Relaxed structures: MgGa12

One point defect at a time was put into MgGa12: Mg-on-Ga antisite; Ga interstitial; H interstitial. The perfect cell has 26 atoms. Its lattice was held, and the atoms relaxed.

MgGa12 (Im-3), relaxed in r2SCAN:
{"group": "Im-3", "cell": {"a": 7.778}, "sites": [["Ga", "24g", 0, 0.3133, 0.1953], ["Mg", "2a", 0, 0, 0]]}

A neutral Mg-on-Ga antisite in MgGa12 (Im-3), 26-atom cell, relaxed in r2SCAN:
26
Lattice="0 -7.7781 0 0 0 7.7781 -7.7781 0 0" pbc="T T T"
Mg -2.472 -6.286 0
Ga -5.365 -6.17 0
Ga -5.432 -1.762 0
Ga -2.269 -1.532 0
Mg -7.671 -0.037 0
Ga -0.056 -5.403 1.519
Ga -2.301 -3.841 1.47
Ga -5.557 -3.947 1.583
Ga -0.002 -2.353 1.671
Ga -3.854 -1.533 2.216
Ga -1.573 -7.698 2.392
Ga -3.925 -6.263 2.395
Ga -6.136 -0.052 2.373
Ga -6.321 -5.548 3.889
Ga -1.451 -5.376 3.889
Mg -3.873 -3.857 3.889
Ga -6.215 -2.303 3.889
Ga -1.571 -2.172 3.889
Ga -1.573 -7.698 5.386
Ga -3.925 -6.263 5.383
Ga -6.136 -0.052 5.405
Ga -3.854 -1.533 5.562
Ga -0.002 -2.353 6.107
Ga -5.557 -3.947 6.195
Ga -0.056 -5.403 6.259
Ga -2.301 -3.841 6.308

A neutral Mg-on-Ga antisite in MgGa12 (Im-3), 26-atom cell, relaxed in PBEsol:
26
Lattice="0 -7.7431 0 0 0 7.7431 -7.7431 0 0" pbc="T T T"
Ga -5.317 -6.285 0
Mg -2.494 -6.312 0
Ga -5.229 -1.528 0
Ga -2.351 -1.492 0
Mg -7.669 -0.056 0
Ga -0.049 -5.309 1.44
Ga -5.375 -3.911 1.439
Ga -2.417 -3.835 1.43
Ga -7.73 -2.467 1.505
Ga -1.451 -7.66 2.448
Ga -3.833 -1.403 2.383
Ga -3.917 -6.319 2.456
Ga -6.266 -0.052 2.465
Ga -6.343 -5.372 3.872
Ga -1.395 -5.245 3.872
Mg -3.881 -3.844 3.872
Ga -6.324 -2.442 3.872
Ga -1.452 -2.3 3.872
Ga -1.451 -7.66 5.295
Ga -3.917 -6.319 5.287
Ga -6.266 -0.052 5.279
Ga -3.833 -1.403 5.36
Ga -7.73 -2.467 6.238
Ga -0.049 -5.309 6.304
Ga -5.375 -3.911 6.304
Ga -2.417 -3.835 6.313

A neutral Ga interstitial in MgGa12 (Im-3), 26-atom cell, relaxed in r2SCAN:
{"group": "Pmm2", "cell": {"a": 7.778, "b": 7.778, "c": 7.778}, "sites": [["Ga", "1c", 0.5, 0, 0.0746], ["Ga", "2e", 0.1854, 0, 0.3196], ["Ga", "2e", 0.2107, 0, 0.6891], ["Ga", "2f", 0.2698, 0.5, 0.7784], ["Ga", "2f", 0.3255, 0.5, 0.1963], ["Ga", "2g", 0, 0.2812, 0.7723], ["Ga", "2g", 0, 0.3231, 0.1969], ["Ga", "2h", 0.5, 0.1785, 0.366], ["Ga", "2h", 0.5, 0.1992, 0.7275], ["Ga", "4i", 0.1885, 0.3034, 0.4845], ["Ga", "4i", 0.2728, 0.2374, 0.9948], ["Mg", "1a", 0, 0, 0.0052], ["Mg", "1d", 0.5, 0.5, 0.5123]]}

A neutral Ga interstitial in MgGa12 (Im-3), 26-atom cell, relaxed in PBEsol:
{"group": "Pmm2", "cell": {"a": 7.743, "b": 7.743, "c": 7.743}, "sites": [["Ga", "1c", 0.5, 0, 0.0447], ["Ga", "2e", 0.1827, 0, 0.3235], ["Ga", "2e", 0.1906, 0, 0.684], ["Ga", "2f", 0.3059, 0.5, 0.7978], ["Ga", "2f", 0.3232, 0.5, 0.1952], ["Ga", "2g", 0, 0.312, 0.7887], ["Ga", "2g", 0, 0.3242, 0.1987], ["Ga", "2h", 0.5, 0.1792, 0.344], ["Ga", "2h", 0.5, 0.1828, 0.7079], ["Ga", "4i", 0.1858, 0.3095, 0.4939], ["Ga", "4i", 0.2724, 0.2316, 0.9982], ["Mg", "1a", 0, 0, 0.0032], ["Mg", "1d", 0.5, 0.5, 0.5057]]}

A neutral H interstitial in MgGa12 (Im-3), 26-atom cell, relaxed in r2SCAN:
{"group": "Pmm2", "cell": {"a": 7.778, "b": 7.778, "c": 7.778}, "sites": [["Ga", "2e", 0.1936, 0, 0.3177], ["Ga", "2e", 0.1941, 0, 0.6903], ["Ga", "2f", 0.308, 0.5, 0.8189], ["Ga", "2f", 0.3084, 0.5, 0.1881], ["Ga", "2g", 0, 0.3147, 0.8092], ["Ga", "2g", 0, 0.3152, 0.1979], ["Ga", "2h", 0.5, 0.1849, 0.3184], ["Ga", "2h", 0.5, 0.1853, 0.6896], ["Ga", "4i", 0.1847, 0.3055, 0.5036], ["Ga", "4i", 0.3175, 0.1887, 0.004], ["H", "1c", 0.5, 0, 0.0028], ["Mg", "1a", 0, 0, 0.0039], ["Mg", "1d", 0.5, 0.5, 0.5037]]}

A neutral H interstitial in MgGa12 (Im-3), 26-atom cell, relaxed in PBEsol:
{"group": "Pmm2", "cell": {"a": 7.743, "b": 7.743, "c": 7.743}, "sites": [["Ga", "2e", 0.1877, 0, 0.3216], ["Ga", "2e", 0.1877, 0, 0.6857], ["Ga", "2f", 0.3139, 0.5, 0.8214], ["Ga", "2f", 0.314, 0.5, 0.1861], ["Ga", "2g", 0, 0.3186, 0.8153], ["Ga", "2g", 0, 0.3187, 0.1922], ["Ga", "2h", 0.5, 0.1814, 0.3202], ["Ga", "2h", 0.5, 0.1815, 0.6873], ["Ga", "4i", 0.1816, 0.3119, 0.5038], ["Ga", "4i", 0.3155, 0.189, 0.0037], ["H", "1c", 0.5, 0, 0.004], ["Mg", "1a", 0, 0, 0.0037], ["Mg", "1d", 0.5, 0.5, 0.5038]]}
